Relaxed structures from a DFT study of an adlayer of C6H6 on Al-terminated Al3Ti(110)

They can include metastable forms and reference structures, such as a clean host or a free molecule. Learned potentials proposed many of the starting structures, and made any amorphous part.

A slab (Al88C30H30Ti24), relaxed in rev-vdW-DF2 with the first 64 atoms held:
172
Lattice="13.8447 0 0 -3.1364 13.4847 0 0 0 27.5" pbc="T T F"
Al 2.4 0.843 6
Al 9.322 0.843 6
Al 0.277 2.528 6
Al 7.2 2.528 6
Al 5.077 4.214 6
Al 11.999 4.214 6
Al 2.954 5.9 6
Al 9.877 5.9 6
Al 0.832 7.585 6
Al 7.754 7.585 6
Al -1.291 9.271 6
Al 5.631 9.271 6
Al 3.509 10.956 6
Al 10.431 10.956 6
Al 1.386 12.642 6
Al 8.309 12.642 6
Al 0 0 7.355
Ti 6.922 0 7.355
Al 4.8 1.686 7.355
Ti 11.722 1.686 7.355
Ti 2.677 3.371 7.355
Al 9.599 3.371 7.355
Al 0.554 5.057 7.355
Ti 7.477 5.057 7.355
Ti -1.568 6.742 7.355
Al 5.354 6.742 7.355
Ti 3.232 8.428 7.355
Al 10.154 8.428 7.355
Al 1.109 10.114 7.355
Ti 8.031 10.114 7.355
Ti -1.014 11.799 7.355
Al 5.909 11.799 7.355
Al 2.4 0.843 8.71
Al 9.322 0.843 8.71
Al 0.277 2.528 8.71
Al 7.2 2.528 8.71
Al 5.077 4.214 8.71
Al 11.999 4.214 8.71
Al 2.954 5.9 8.71
Al 9.877 5.9 8.71
Al 0.832 7.585 8.71
Al 7.754 7.585 8.71
Al -1.291 9.271 8.71
Al 5.631 9.271 8.71
Al 3.509 10.956 8.71
Al 10.431 10.956 8.71
Al 1.386 12.642 8.71
Al 8.309 12.642 8.71
Ti 0 0 10.066
Al 6.922 0 10.066
Ti 4.8 1.686 10.066
Al 11.722 1.686 10.066
Al 2.677 3.371 10.066
Ti 9.599 3.371 10.066
Ti 0.554 5.057 10.066
Al 7.477 5.057 10.066
Al -1.568 6.742 10.066
Ti 5.354 6.742 10.066
Al 3.232 8.428 10.066
Ti 10.154 8.428 10.066
Ti 1.109 10.114 10.066
Al 8.031 10.114 10.066
Al -1.014 11.799 10.066
Ti 5.909 11.799 10.066
Al 2.401 0.837 11.408
Al 9.314 0.85 11.407
Al 0.275 2.518 11.412
Al 7.197 2.532 11.404
Al 5.08 4.214 11.415
Al 11.998 4.209 11.414
Al 2.963 5.893 11.414
Al 9.879 5.896 11.412
Al 0.84 7.581 11.381
Al 7.758 7.59 11.411
Al 5.629 9.269 11.407
Al 3.506 10.955 11.412
Al 1.382 12.637 11.413
Al 8.301 12.647 11.396
Al -1.296 9.267 11.482
Al 10.438 10.961 11.476
Ti -1.546 6.706 12.746
Ti -0.994 11.821 12.748
Ti 6.909 0.003 12.768
Ti 11.708 1.687 12.775
Ti 2.678 3.356 12.773
Ti 7.49 5.073 12.787
Ti 3.237 8.418 12.778
Ti 8 10.125 12.757
Al 10.185 8.46 12.912
Al 5.879 11.807 12.949
Al 4.785 1.672 12.964
Al 9.601 3.375 12.976
Al 0.567 5.028 12.952
Al 5.361 6.744 12.981
Al 1.092 10.094 12.998
Al 10.684 13.458 12.971
Al 7.188 2.537 14.034
Al 0.873 7.524 14.002
Al 5.633 9.289 14.046
Al 8.234 12.671 14.036
Al 2.383 0.827 14.072
Al 9.285 0.851 14.065
Al 0.275 2.528 14.059
Al 5.081 4.211 14.061
Al 12.007 4.22 14.06
Al 2.968 5.867 14.066
Al 9.898 5.918 14.07
Al 7.763 7.607 14.082
Al 3.504 10.957 14.058
Al 1.379 12.633 14.075
Al -1.216 9.142 14.249
Al 10.265 10.964 14.23
H 11.009 8.582 15.917
H -1.984 11.556 16.008
C -2.065 9.38 16.069
C 11.087 10.754 16.064
H 5.477 1.859 16.592
H 9.477 3.066 16.558
H 3.135 2.656 16.817
H -0.251 5.885 16.824
C 4.699 1.169 16.93
H 5.715 7.841 16.889
C 3.382 1.617 17.046
H 11.878 2.641 17.014
H 1.632 7.516 16.984
C 9.78 2.142 17.056
C 6.596 7.241 17.134
H 7.953 8.936 17.134
H 2.903 12.965 17.092
H 7.764 1.377 17.224
H 5.49 5.387 17.22
C 1.875 13.318 17.203
C 11.131 1.906 17.321
C 6.469 5.862 17.321
C 7.848 7.856 17.267
C 10.276 10.964 17.298
H 9.402 11.622 17.276
C 8.822 1.191 17.423
C 0.631 5.649 17.427
H -0.539 8.43 17.439
C -1.405 9.098 17.378
C 2.381 0.733 17.467
C 1.687 6.56 17.51
H 1.351 1.085 17.564
C 7.592 5.098 17.639
C 8.971 7.088 17.595
C 0.872 12.437 17.623
H 9.941 7.574 17.722
H 7.492 4.02 17.79
C 8.841 5.709 17.777
H 1.109 11.392 17.836
C -0.44 12.89 17.768
C 11.525 0.722 17.945
C 9.216 0.004 18.045
H 9.715 5.11 18.042
H 12.582 0.532 18.146
H -0.126 3.729 18.067
C 0.705 4.438 18.118
H -1.219 12.205 18.105
C 2.818 6.256 18.271
H 3.64 6.972 18.337
H 5.331 12.747 18.333
C 7.431 13.255 18.305
C -1.959 9.588 18.516
C 10.673 10.389 18.462
H 7.738 12.331 18.799
C 1.832 4.137 18.886
C 2.892 5.043 18.957
H 1.887 3.191 19.428
H 10.107 10.55 19.384
H -1.524 9.35 19.491
H 3.775 4.806 19.553

A slab (Al88C30H30Ti24), relaxed in rev-vdW-DF2 with the first 64 atoms held:
172
Lattice="13.8447 0 0 -3.1364 13.4847 0 0 0 27.5" pbc="T T F"
Al 2.4 0.843 6
Al 9.322 0.843 6
Al 0.277 2.528 6
Al 7.2 2.528 6
Al 5.077 4.214 6
Al 11.999 4.214 6
Al 2.954 5.9 6
Al 9.877 5.9 6
Al 0.832 7.585 6
Al 7.754 7.585 6
Al -1.291 9.271 6
Al 5.631 9.271 6
Al 3.509 10.956 6
Al 10.431 10.956 6
Al 1.386 12.642 6
Al 8.309 12.642 6
Al 0 0 7.355
Ti 6.922 0 7.355
Al 4.8 1.686 7.355
Ti 11.722 1.686 7.355
Ti 2.677 3.371 7.355
Al 9.599 3.371 7.355
Al 0.554 5.057 7.355
Ti 7.477 5.057 7.355
Ti -1.568 6.742 7.355
Al 5.354 6.742 7.355
Ti 3.232 8.428 7.355
Al 10.154 8.428 7.355
Al 1.109 10.114 7.355
Ti 8.031 10.114 7.355
Ti -1.014 11.799 7.355
Al 5.909 11.799 7.355
Al 2.4 0.843 8.71
Al 9.322 0.843 8.71
Al 0.277 2.528 8.71
Al 7.2 2.528 8.71
Al 5.077 4.214 8.71
Al 11.999 4.214 8.71
Al 2.954 5.9 8.71
Al 9.877 5.9 8.71
Al 0.832 7.585 8.71
Al 7.754 7.585 8.71
Al -1.291 9.271 8.71
Al 5.631 9.271 8.71
Al 3.509 10.956 8.71
Al 10.431 10.956 8.71
Al 1.386 12.642 8.71
Al 8.309 12.642 8.71
Ti 0 0 10.066
Al 6.922 0 10.066
Ti 4.8 1.686 10.066
Al 11.722 1.686 10.066
Al 2.677 3.371 10.066
Ti 9.599 3.371 10.066
Ti 0.554 5.057 10.066
Al 7.477 5.057 10.066
Al -1.568 6.742 10.066
Ti 5.354 6.742 10.066
Al 3.232 8.428 10.066
Ti 10.154 8.428 10.066
Ti 1.109 10.114 10.066
Al 8.031 10.114 10.066
Al -1.014 11.799 10.066
Ti 5.909 11.799 10.066
Al 2.402 0.837 11.412
Al 9.315 0.85 11.406
Al 0.276 2.517 11.409
Al 7.198 2.533 11.404
Al 5.081 4.214 11.418
Al 12 4.21 11.406
Al 2.964 5.893 11.416
Al 9.881 5.896 11.413
Al 0.843 7.581 11.387
Al 7.76 7.59 11.41
Al 5.631 9.269 11.405
Al 3.509 10.957 11.411
Al 1.384 12.638 11.414
Al 8.302 12.646 11.393
Al -1.295 9.267 11.473
Al 10.436 10.96 11.484
Ti -1.544 6.708 12.745
Ti -0.991 11.818 12.746
Ti 6.914 0.006 12.771
Ti 11.711 1.685 12.772
Ti 2.679 3.357 12.777
Ti 7.492 5.073 12.788
Ti 3.244 8.422 12.777
Ti 8.001 10.126 12.758
Al 0.57 5.032 12.949
Al 10.19 8.462 12.912
Al 4.788 1.674 12.97
Al 9.602 3.375 12.974
Al 5.365 6.746 12.977
Al 1.101 10.099 12.989
Al 5.887 11.816 12.956
Al 10.688 13.451 12.982
Al 7.19 2.538 14.036
Al 12.007 4.212 14.048
Al 0.884 7.532 14.016
Al 5.638 9.291 14.041
Al 8.248 12.677 14.034
Al 2.386 0.825 14.077
Al 9.298 0.861 14.068
Al 0.275 2.524 14.052
Al 5.088 4.215 14.066
Al 2.975 5.875 14.064
Al 9.904 5.92 14.067
Al 7.766 7.608 14.078
Al 3.509 10.962 14.056
Al 1.381 12.635 14.078
Al -1.202 9.167 14.23
Al 10.263 10.943 14.262
H 11.119 8.513 15.963
H 0.112 5.607 16.142
C -2 9.36 16.075
C 11.064 10.686 16.101
H -2.046 11.527 16.08
H 5.878 1.469 16.766
H 8.489 2.635 16.893
H 3.731 2.716 16.896
H 5.684 8.12 16.899
H 10.688 3.784 16.963
C 4.961 0.949 17.055
C 3.755 1.648 17.129
C 9.397 2.056 17.078
C 10.633 2.706 17.124
H 8.031 8.958 17.14
H 1.893 4.216 17.166
C 0.005 5.256 17.172
C 6.484 7.439 17.199
H 8.359 0.163 17.252
C 9.326 0.672 17.28
C 7.795 7.91 17.335
H 2.794 12.511 17.256
C 1.852 13.06 17.321
C 11.797 1.98 17.377
H 12.758 2.497 17.421
H 5.164 5.736 17.358
H -0.335 8.543 17.368
C -1.255 9.139 17.351
C 10.263 10.794 17.359
H 9.307 11.326 17.371
C 2.579 0.977 17.484
H 1.637 1.527 17.547
C 6.19 6.099 17.462
H 11.942 6.221 17.451
C 7.357 13.431 17.533
C 11.728 0.601 17.582
C 8.809 7.041 17.749
C 0.678 12.392 17.68
H 7.298 12.353 17.7
H 12.639 0.034 17.785
C 1.006 4.474 17.75
C -0.526 13.094 17.77
C 7.205 5.231 17.868
C -1.13 5.598 17.908
H 9.825 7.425 17.876
H 0.691 11.319 17.884
C 8.512 5.703 18.016
H 6.973 4.186 18.087
H -1.439 12.569 18.058
H 9.298 5.024 18.355
C -1.792 9.594 18.511
C 10.763 10.268 18.506
C 0.869 4.027 19.066
C 12.577 5.153 19.223
H 10.212 10.359 19.446
H 1.65 3.414 19.52
H -1.295 9.405 19.466
C -0.27 4.365 19.801
H 11.691 5.421 19.802
H -0.378 4.014 20.828

A slab (Al88C30H30Ti24), relaxed in rev-vdW-DF2 with the first 64 atoms held:
172
Lattice="13.8447 0 0 -3.1364 13.4847 0 0 0 27.5" pbc="T T F"
Al 2.4 0.843 6
Al 9.322 0.843 6
Al 0.277 2.528 6
Al 7.2 2.528 6
Al 5.077 4.214 6
Al 11.999 4.214 6
Al 2.954 5.9 6
Al 9.877 5.9 6
Al 0.832 7.585 6
Al 7.754 7.585 6
Al -1.291 9.271 6
Al 5.631 9.271 6
Al 3.509 10.956 6
Al 10.431 10.956 6
Al 1.386 12.642 6
Al 8.309 12.642 6
Al 0 0 7.355
Ti 6.922 0 7.355
Al 4.8 1.686 7.355
Ti 11.722 1.686 7.355
Ti 2.677 3.371 7.355
Al 9.599 3.371 7.355
Al 0.554 5.057 7.355
Ti 7.477 5.057 7.355
Ti -1.568 6.742 7.355
Al 5.354 6.742 7.355
Ti 3.232 8.428 7.355
Al 10.154 8.428 7.355
Al 1.109 10.114 7.355
Ti 8.031 10.114 7.355
Ti -1.014 11.799 7.355
Al 5.909 11.799 7.355
Al 2.4 0.843 8.71
Al 9.322 0.843 8.71
Al 0.277 2.528 8.71
Al 7.2 2.528 8.71
Al 5.077 4.214 8.71
Al 11.999 4.214 8.71
Al 2.954 5.9 8.71
Al 9.877 5.9 8.71
Al 0.832 7.585 8.71
Al 7.754 7.585 8.71
Al -1.291 9.271 8.71
Al 5.631 9.271 8.71
Al 3.509 10.956 8.71
Al 10.431 10.956 8.71
Al 1.386 12.642 8.71
Al 8.309 12.642 8.71
Ti 0 0 10.066
Al 6.922 0 10.066
Ti 4.8 1.686 10.066
Al 11.722 1.686 10.066
Al 2.677 3.371 10.066
Ti 9.599 3.371 10.066
Ti 0.554 5.057 10.066
Al 7.477 5.057 10.066
Al -1.568 6.742 10.066
Ti 5.354 6.742 10.066
Al 3.232 8.428 10.066
Ti 10.154 8.428 10.066
Ti 1.109 10.114 10.066
Al 8.031 10.114 10.066
Al -1.014 11.799 10.066
Ti 5.909 11.799 10.066
Al 2.401 0.837 11.412
Al 9.315 0.85 11.405
Al 0.276 2.517 11.409
Al 7.198 2.533 11.402
Al 5.08 4.214 11.418
Al 11.999 4.21 11.407
Al 2.964 5.893 11.416
Al 9.88 5.896 11.413
Al 0.842 7.58 11.387
Al 7.759 7.59 11.41
Al 5.63 9.27 11.404
Al 3.508 10.957 11.412
Al 1.384 12.638 11.414
Al 8.301 12.647 11.393
Al -1.295 9.267 11.473
Al 10.436 10.96 11.484
Ti -1.544 6.708 12.745
Ti -0.992 11.818 12.746
Ti 6.912 0.007 12.77
Ti 11.71 1.685 12.773
Ti 2.678 3.357 12.776
Ti 7.492 5.074 12.788
Ti 3.243 8.422 12.777
Ti 8 10.126 12.757
Al 10.189 8.461 12.911
Al 4.787 1.674 12.969
Al 9.601 3.375 12.975
Al 0.568 5.031 12.951
Al 5.364 6.746 12.977
Al 1.1 10.098 12.99
Al 5.886 11.816 12.955
Al 10.687 13.451 12.983
Al 7.188 2.539 14.033
Al 12.005 4.211 14.05
Al 0.885 7.532 14.015
Al 5.636 9.292 14.041
Al 8.246 12.676 14.034
Al 2.385 0.825 14.075
Al 9.295 0.86 14.067
Al 0.273 2.524 14.052
Al 5.086 4.216 14.066
Al 2.974 5.875 14.063
Al 9.903 5.92 14.068
Al 7.765 7.608 14.078
Al 3.508 10.962 14.057
Al 1.38 12.635 14.077
Al -1.204 9.163 14.229
Al 10.262 10.943 14.261
H 11.108 8.51 15.953
C -2.008 9.353 16.071
C 11.067 10.685 16.098
H -2.037 11.52 16.072
H -0.095 5.729 16.188
H 5.761 1.586 16.748
H 8.337 2.461 16.914
H 3.552 2.716 16.864
H 5.544 7.944 16.862
C 4.874 1.02 17.042
H 10.469 3.734 16.959
H 1.786 4.326 16.989
C 3.632 1.654 17.107
C 9.279 1.935 17.087
C 10.477 2.654 17.123
H 7.807 8.993 17.08
C -0.124 5.305 17.196
C 6.4 7.345 17.183
C 9.286 0.549 17.286
C 7.665 7.932 17.303
C -1.269 9.121 17.348
H 2.807 12.638 17.258
C 1.838 13.137 17.32
H 5.214 13.472 17.262
C 11.682 1.993 17.363
H 12.614 2.561 17.397
H 5.235 5.539 17.395
H -0.358 8.512 17.365
C 10.27 10.804 17.357
H 9.323 11.351 17.37
C 2.493 0.924 17.468
H 1.523 1.424 17.524
C 6.225 5.993 17.485
C 7.358 13.375 17.527
C 11.691 0.612 17.566
C 0.936 4.516 17.65
H 11.812 6.191 17.67
C 8.753 7.167 17.734
H 7.36 12.295 17.693
C 0.701 12.411 17.687
H 12.634 0.095 17.757
H 9.732 7.64 17.845
C -0.538 13.049 17.771
C 7.313 5.229 17.911
H 0.772 11.343 17.901
C -1.215 5.56 18.028
C 8.574 5.816 18.039
H -1.422 12.48 18.066
H 7.173 4.175 18.162
H 9.417 5.219 18.393
C -1.802 9.58 18.509
C 10.763 10.271 18.504
C 0.903 3.979 18.939
H 1.732 3.366 19.298
C 12.595 5.021 19.315
H 10.213 10.37 19.444
H -1.309 9.382 19.464
C -0.192 4.231 19.77
H 11.743 5.219 19.969
H -0.219 3.81 20.776

A slab (Al88C30H30Ti24), relaxed in rev-vdW-DF2 with the first 64 atoms held:
172
Lattice="13.8447 0 0 -3.1364 13.4847 0 0 0 27.5" pbc="T T F"
Al 2.4 0.843 6
Al 9.322 0.843 6
Al 0.277 2.528 6
Al 7.2 2.528 6
Al 5.077 4.214 6
Al 11.999 4.214 6
Al 2.954 5.9 6
Al 9.877 5.9 6
Al 0.832 7.585 6
Al 7.754 7.585 6
Al -1.291 9.271 6
Al 5.631 9.271 6
Al 3.509 10.956 6
Al 10.431 10.956 6
Al 1.386 12.642 6
Al 8.309 12.642 6
Al 0 0 7.355
Ti 6.922 0 7.355
Al 4.8 1.686 7.355
Ti 11.722 1.686 7.355
Ti 2.677 3.371 7.355
Al 9.599 3.371 7.355
Al 0.554 5.057 7.355
Ti 7.477 5.057 7.355
Ti -1.568 6.742 7.355
Al 5.354 6.742 7.355
Ti 3.232 8.428 7.355
Al 10.154 8.428 7.355
Al 1.109 10.114 7.355
Ti 8.031 10.114 7.355
Ti -1.014 11.799 7.355
Al 5.909 11.799 7.355
Al 2.4 0.843 8.71
Al 9.322 0.843 8.71
Al 0.277 2.528 8.71
Al 7.2 2.528 8.71
Al 5.077 4.214 8.71
Al 11.999 4.214 8.71
Al 2.954 5.9 8.71
Al 9.877 5.9 8.71
Al 0.832 7.585 8.71
Al 7.754 7.585 8.71
Al -1.291 9.271 8.71
Al 5.631 9.271 8.71
Al 3.509 10.956 8.71
Al 10.431 10.956 8.71
Al 1.386 12.642 8.71
Al 8.309 12.642 8.71
Ti 0 0 10.066
Al 6.922 0 10.066
Ti 4.8 1.686 10.066
Al 11.722 1.686 10.066
Al 2.677 3.371 10.066
Ti 9.599 3.371 10.066
Ti 0.554 5.057 10.066
Al 7.477 5.057 10.066
Al -1.568 6.742 10.066
Ti 5.354 6.742 10.066
Al 3.232 8.428 10.066
Ti 10.154 8.428 10.066
Ti 1.109 10.114 10.066
Al 8.031 10.114 10.066
Al -1.014 11.799 10.066
Ti 5.909 11.799 10.066
Al 2.41 0.837 11.414
Al 9.326 0.839 11.413
Al 0.288 2.524 11.389
Al 7.206 2.534 11.412
Al 5.077 4.213 11.406
Al 2.953 5.9 11.414
Al 0.829 7.581 11.415
Al 7.747 7.589 11.398
Al -1.289 9.265 11.409
Al 5.624 9.278 11.408
Al 10.429 10.944 11.408
Al 3.507 10.96 11.401
Al 1.39 12.642 11.415
Al 8.308 12.637 11.407
Al 11.996 4.212 11.474
Al 9.884 5.904 11.485
Ti 11.747 1.649 12.745
Ti -1.545 6.764 12.745
Ti 6.937 0.016 12.788
Ti 2.689 3.364 12.779
Ti 7.449 5.069 12.761
Ti 3.22 8.433 12.77
Ti 8.017 10.112 12.774
Ti -1.013 11.784 12.773
Al 9.638 3.405 12.917
Al -3.122 13.457 12.942
Al 4.812 1.691 12.977
Al 0.544 5.038 12.991
Al 5.33 6.755 12.952
Al 10.13 8.396 12.973
Al 1.095 10.103 12.968
Al 5.909 11.801 12.976
Al 0.33 2.462 14.023
Al 5.083 4.234 14.045
Al 7.688 7.614 14.044
Al 3.498 10.965 14.03
Al 8.313 12.639 14.045
Al 2.423 0.815 14.058
Al 9.349 0.863 14.069
Al 7.213 2.552 14.082
Al 2.951 5.905 14.062
Al 0.824 7.58 14.08
Al -1.308 9.258 14.072
Al 5.6 9.282 14.069
Al 10.425 10.951 14.05
Al 1.395 12.642 14.059
Al 12.091 4.088 14.226
Al 9.711 5.892 14.257
H 10.587 3.518 15.997
H 11.348 6.518 15.982
H 13.715 0.064 16.107
C 11.332 4.349 16.073
C 10.593 5.699 16.068
H 1.787 10.552 16.721
H 6.285 11.91 16.802
H 5.241 2.86 16.893
H -0.556 11.358 16.942
C 0.997 9.857 17.02
H 4.356 10.35 16.976
H 11.477 0.551 17.067
H 7.462 3.993 17.125
H 2.321 8.153 17.128
C -0.316 10.312 17.144
C 6.45 10.875 17.111
C 13.619 0.308 17.17
C 6.125 2.285 17.181
C 1.296 8.51 17.244
C 5.367 9.993 17.186
H 5.038 0.423 17.329
C 7.365 2.921 17.314
C 12.095 4.144 17.34
C 9.836 5.894 17.341
C 6.008 0.916 17.432
H 12.989 3.511 17.36
H 8.918 6.488 17.353
C 7.737 10.427 17.413
H 8.581 11.118 17.363
H 1.898 0.178 17.546
C -1.328 9.422 17.522
C 0.282 7.622 17.619
H 4.727 7.969 17.611
C 5.572 8.659 17.552
H 11.49 9.783 17.63
C 12.359 0.57 17.714
C 8.487 2.187 17.71
C 7.13 0.182 17.819
H 9.448 2.692 17.835
H 0.508 6.567 17.791
C -1.028 8.081 17.769
C 6.861 8.212 17.846
C 7.942 9.096 17.78
C 0.911 0.369 17.978
C 8.367 0.818 17.962
H 8.948 8.743 18.017
H 3.905 12.598 18.024
H 7.017 7.172 18.139
H 12.029 7.388 18.071
H 9.237 0.244 18.287
C 11.598 4.656 18.494
C 10.339 5.386 18.494
C 12.236 0.883 19.068
C 0.789 0.685 19.332
H 12.107 4.476 19.445
H 9.819 5.542 19.444
H 11.255 1.101 19.495
C 13.373 0.939 19.877
H 1.677 0.736 19.964
H 13.277 1.188 20.935

A slab (Al88C30H30Ti24), relaxed in rev-vdW-DF2 with the first 64 atoms held:
172
Lattice="13.8447 0 0 -3.1364 13.4847 0 0 0 27.5" pbc="T T F"
Al 2.4 0.843 6
Al 9.322 0.843 6
Al 0.277 2.528 6
Al 7.2 2.528 6
Al 5.077 4.214 6
Al 11.999 4.214 6
Al 2.954 5.9 6
Al 9.877 5.9 6
Al 0.832 7.585 6
Al 7.754 7.585 6
Al -1.291 9.271 6
Al 5.631 9.271 6
Al 3.509 10.956 6
Al 10.431 10.956 6
Al 1.386 12.642 6
Al 8.309 12.642 6
Al 0 0 7.355
Ti 6.922 0 7.355
Al 4.8 1.686 7.355
Ti 11.722 1.686 7.355
Ti 2.677 3.371 7.355
Al 9.599 3.371 7.355
Al 0.554 5.057 7.355
Ti 7.477 5.057 7.355
Ti -1.568 6.742 7.355
Al 5.354 6.742 7.355
Ti 3.232 8.428 7.355
Al 10.154 8.428 7.355
Al 1.109 10.114 7.355
Ti 8.031 10.114 7.355
Ti -1.014 11.799 7.355
Al 5.909 11.799 7.355
Al 2.4 0.843 8.71
Al 9.322 0.843 8.71
Al 0.277 2.528 8.71
Al 7.2 2.528 8.71
Al 5.077 4.214 8.71
Al 11.999 4.214 8.71
Al 2.954 5.9 8.71
Al 9.877 5.9 8.71
Al 0.832 7.585 8.71
Al 7.754 7.585 8.71
Al -1.291 9.271 8.71
Al 5.631 9.271 8.71
Al 3.509 10.956 8.71
Al 10.431 10.956 8.71
Al 1.386 12.642 8.71
Al 8.309 12.642 8.71
Ti 0 0 10.066
Al 6.922 0 10.066
Ti 4.8 1.686 10.066
Al 11.722 1.686 10.066
Al 2.677 3.371 10.066
Ti 9.599 3.371 10.066
Ti 0.554 5.057 10.066
Al 7.477 5.057 10.066
Al -1.568 6.742 10.066
Ti 5.354 6.742 10.066
Al 3.232 8.428 10.066
Ti 10.154 8.428 10.066
Ti 1.109 10.114 10.066
Al 8.031 10.114 10.066
Al -1.014 11.799 10.066
Ti 5.909 11.799 10.066
Al 2.399 0.847 11.403
Al 9.322 0.832 11.409
Al 0.281 2.528 11.418
Al 7.2 2.524 11.405
Al 5.081 4.21 11.413
Al 12.009 4.207 11.416
Al 2.96 5.904 11.411
Al 9.888 5.895 11.387
Al 0.832 7.584 11.404
Al -1.291 9.271 11.411
Al 3.502 10.961 11.393
Al 10.429 10.952 11.414
Al 1.38 12.649 11.405
Al 8.311 12.636 11.412
Al 7.75 7.581 11.473
Al 5.637 9.274 11.484
Ti 7.502 5.022 12.745
Ti 8.055 10.132 12.746
Ti 6.912 0 12.771
Ti 11.725 1.671 12.776
Ti 2.693 3.387 12.788
Ti -1.555 6.736 12.777
Ti 3.202 8.44 12.758
Ti -1.022 11.805 12.77
Al 9.615 3.345 12.948
Al 5.391 6.776 12.912
Al 4.803 1.69 12.974
Al 0.566 5.06 12.978
Al 10.146 8.412 12.99
Al 1.088 10.13 12.956
Al 5.889 11.765 12.98
Al 10.697 13.473 12.969
Al 2.391 0.852 14.034
Al 7.208 2.525 14.047
Al 9.931 5.845 14.015
Al 0.839 7.605 14.041
Al 3.449 10.991 14.035
Al 9.32 0.837 14.052
Al 0.288 2.529 14.067
Al 5.105 4.234 14.067
Al 12.021 4.189 14.063
Al 2.967 5.922 14.079
Al -1.29 9.275 14.055
Al 10.427 10.948 14.077
Al 8.296 12.623 14.076
Al 1.362 12.66 14.068
Al 7.843 7.476 14.229
Al 5.464 9.258 14.26
H 6.314 6.834 15.959
H 9.174 3.901 16.123
C 7.044 7.675 16.072
C 6.275 9.008 16.096
H 7.016 9.843 16.065
H -2.047 13.271 16.755
H 3.655 0.899 16.892
H 12.774 1.006 16.891
H 5.833 2.088 16.947
H 0.909 6.393 16.886
C -2.956 12.739 17.045
C 4.574 0.337 17.075
C 5.798 1.01 17.114
H 10.961 2.505 17.128
H 3.229 7.305 17.111
C 9.675 13.423 17.122
C 9.074 3.548 17.154
C 1.73 5.74 17.194
H -1.963 10.828 17.238
C 3.026 6.252 17.32
C 7.785 7.448 17.349
C 10.933 11.366 17.307
H 0.434 11.912 17.259
C 1.392 12.438 17.282
C 6.976 0.306 17.366
H 7.929 0.839 17.404
H 0.462 4.002 17.379
H 8.698 6.841 17.367
C 5.48 9.131 17.355
H 4.532 9.676 17.367
C 1.476 4.396 17.475
H 7.169 4.516 17.452
C 2.573 11.735 17.534
C 8.507 12.737 17.478
H 7.558 13.276 17.544
C 3.795 12.411 17.576
C 10.08 2.762 17.722
C 4.067 5.42 17.743
H 2.533 10.656 17.705
C 9.768 10.682 17.668
C 8.556 11.37 17.762
H 4.717 11.861 17.777
C 2.518 3.565 17.89
C 7.945 3.89 17.901
H 5.071 5.835 17.864
H 9.795 9.61 17.869
C 3.811 4.077 18.028
H 2.318 2.517 18.125
H 7.65 10.834 18.051
H 4.617 3.428 18.374
C 7.255 7.912 18.508
C 5.975 8.603 18.503
C 9.954 2.312 19.038
C 7.82 3.441 19.217
H 5.426 8.704 19.443
H 10.739 1.698 19.484
H 7.75 7.718 19.463
C 8.822 2.651 19.784
H 6.939 3.709 19.804
H 8.722 2.299 20.812
